Relaxed surfaces of Ti4C3 (C2/m)

Miller indices refer to the conventional cell with roughly a = 11.2 Å, b = 3.1 Å, c = 5.3 Å, beta = 117.4°. A slab's termination, or an adsorbate's site, needn't be the most stable one. Unless it was free, the lattice is the bulk crystal's, which may come from another functional.

A (20-1) slab (6 C and 8 Ti atoms), relaxed in RPBE:
14
Lattice="3.1198 0 0 1.5599 5.687 0 0 0 21.9924" pbc="T T F"
C 1.56 3.316 7.362
Ti 3.12 4.869 7.439
Ti 3.12 2.034 7.772
C 1.56 5.677 8.601
Ti 1.56 3.705 9.583
C 3.12 2.326 9.881
Ti 1.56 0.771 9.982
Ti 3.12 2.393 12.01
C 1.56 0.838 12.111
Ti 1.56 5.146 12.409
C 1.56 3.174 13.391
Ti 1.56 1.13 14.221
Ti 3.12 3.982 14.553
C 1.56 5.535 14.631

A (20-1) slab with H added as an adsorbate (18 C, 1 H and 24 Ti atoms), relaxed in RPBE with the first 21 atoms held:
43
Lattice="4.6797 5.687 0 -4.6797 5.687 0 0 0 21.9924" pbc="T T F"
C -1.56 3.316 6.112
C 1.56 3.316 6.112
C 0 9.003 6.112
Ti -3.12 4.869 6.189
Ti 0 4.869 6.189
Ti 3.12 4.869 6.189
Ti 0 2.034 6.522
Ti -1.56 7.721 6.522
Ti 1.56 7.721 6.522
C -1.56 5.677 7.351
C 1.56 5.677 7.351
C 0 11.364 7.351
Ti -1.56 3.705 8.333
Ti 1.56 3.705 8.333
Ti 0 9.392 8.333
C 0 2.326 8.631
C -1.56 8.013 8.631
C 1.56 8.013 8.631
Ti -3.12 6.458 8.732
Ti 0 6.458 8.732
Ti 3.12 6.458 8.732
Ti 0.003 2.389 10.763
Ti -1.56 8.075 10.751
Ti 1.557 8.076 10.763
C -3.111 6.532 10.875
C -0.008 6.532 10.875
C 3.12 6.513 10.872
Ti -1.56 5.145 11.15
Ti 1.549 5.163 11.168
Ti 0.011 10.85 11.168
C -1.56 3.151 12.109
C 1.553 3.187 12.098
C 0.006 8.874 12.098
Ti -3.05 6.837 13.013
Ti -0.07 6.837 13.013
Ti 3.12 6.805 12.984
Ti 3.12 3.915 13.291
Ti -3.116 3.977 13.283
Ti -0.004 3.977 13.283
C -1.56 5.449 13.337
C 1.537 5.542 13.384
C 0.022 11.229 13.384
H -1.56 7.86 14.103

A (20-1) slab with H added as an adsorbate (18 C, 1 H and 24 Ti atoms), relaxed in RPBE with the first 21 atoms held:
43
Lattice="4.6797 5.687 0 -4.6797 5.687 0 0 0 21.9924" pbc="T T F"
C -1.56 3.316 6.112
C 1.56 3.316 6.112
C 0 9.003 6.112
Ti -3.12 4.869 6.189
Ti 0 4.869 6.189
Ti 3.12 4.869 6.189
Ti 0 2.034 6.522
Ti -1.56 7.721 6.522
Ti 1.56 7.721 6.522
C -1.56 5.677 7.351
C 1.56 5.677 7.351
C 0 11.364 7.351
Ti -1.56 3.705 8.333
Ti 1.56 3.705 8.333
Ti 0 9.392 8.333
C 0 2.326 8.631
C -1.56 8.013 8.631
C 1.56 8.013 8.631
Ti -3.12 6.458 8.732
Ti 0 6.458 8.732
Ti 3.12 6.458 8.732
Ti -0.013 2.384 10.76
Ti -1.547 8.071 10.76
Ti 1.56 8.087 10.77
C -3.12 6.515 10.879
C -0.004 6.521 10.863
C 3.124 6.521 10.863
Ti 1.56 5.176 11.127
Ti -1.564 5.141 11.164
Ti 0.004 10.828 11.164
C 1.56 3.212 11.957
C -1.554 3.172 12.159
C -0.006 8.859 12.159
Ti -0.005 6.797 12.962
Ti 3.125 6.797 12.962
Ti -3.12 6.863 13.014
Ti 0.065 3.939 13.305
Ti 3.054 3.939 13.305
Ti -3.12 3.986 13.307
C -1.557 5.52 13.37
C 1.56 5.516 13.358
C -0.003 11.207 13.37
H 1.56 2.775 14.31

A (20-1) slab with N added as an adsorbate (18 C, 1 N and 24 Ti atoms), relaxed in RPBE with the first 21 atoms held:
43
Lattice="4.6797 5.687 0 -4.6797 5.687 0 0 0 21.9924" pbc="T T F"
C -1.56 3.316 6.112
C 1.56 3.316 6.112
C 0 9.003 6.112
Ti -3.12 4.869 6.189
Ti 0 4.869 6.189
Ti 3.12 4.869 6.189
Ti 0 2.034 6.522
Ti -1.56 7.721 6.522
Ti 1.56 7.721 6.522
C -1.56 5.677 7.351
C 1.56 5.677 7.351
C 0 11.364 7.351
Ti -1.56 3.705 8.333
Ti 1.56 3.705 8.333
Ti 0 9.392 8.333
C 0 2.326 8.631
C -1.56 8.013 8.631
C 1.56 8.013 8.631
Ti -3.12 6.458 8.732
Ti 0 6.458 8.732
Ti 3.12 6.458 8.732
Ti -0.022 2.38 10.753
Ti -1.538 8.067 10.753
Ti 1.56 8.088 10.776
C -3.12 6.492 10.869
C -0.005 6.513 10.867
C 3.125 6.513 10.867
Ti 1.56 5.193 11.121
Ti -1.565 5.138 11.198
Ti 0.005 10.825 11.198
C 1.56 3.209 11.825
C -1.552 3.155 12.177
C -0.008 8.842 12.177
Ti -0.027 6.801 12.964
Ti 3.147 6.801 12.964
Ti -3.12 6.915 13.086
Ti -3.12 3.997 13.319
C 1.56 5.554 13.277
Ti 0.153 3.903 13.354
Ti 2.966 3.903 13.354
C -1.564 5.515 13.37
C 0.004 11.202 13.37
N 1.56 2.845 14.254

A (20-1) slab with N added as an adsorbate (18 C, 1 N and 24 Ti atoms), relaxed in RPBE with the first 21 atoms held:
43
Lattice="4.6797 5.687 0 -4.6797 5.687 0 0 0 21.9924" pbc="T T F"
C -1.56 3.316 6.112
C 1.56 3.316 6.112
C 0 9.003 6.112
Ti -3.12 4.869 6.189
Ti 0 4.869 6.189
Ti 3.12 4.869 6.189
Ti 0 2.034 6.522
Ti -1.56 7.721 6.522
Ti 1.56 7.721 6.522
C -1.56 5.677 7.351
C 1.56 5.677 7.351
C 0 11.364 7.351
Ti -1.56 3.705 8.333
Ti 1.56 3.705 8.333
Ti 0 9.392 8.333
C 0 2.326 8.631
C -1.56 8.013 8.631
C 1.56 8.013 8.631
Ti -3.12 6.458 8.732
Ti 0 6.458 8.732
Ti 3.12 6.458 8.732
Ti 0 2.395 10.728
Ti -1.556 8.076 10.769
Ti 1.556 8.076 10.769
C -3.138 6.538 10.886
C 0 6.49 10.894
C 3.138 6.538 10.886
Ti 0 10.834 11.132
Ti -1.592 5.196 11.186
Ti 1.592 5.196 11.186
C -1.575 3.193 12.028
C 1.575 3.193 12.028
C 0 8.808 12.101
Ti 0 6.78 13.014
Ti -3.271 6.886 13.1
Ti 3.271 6.886 13.1
C 0 11.028 13.236
Ti 0 3.842 13.335
Ti -3.102 3.968 13.286
Ti 3.102 3.968 13.286
C -1.602 5.537 13.404
C 1.602 5.537 13.404
N 0 2.193 14.206
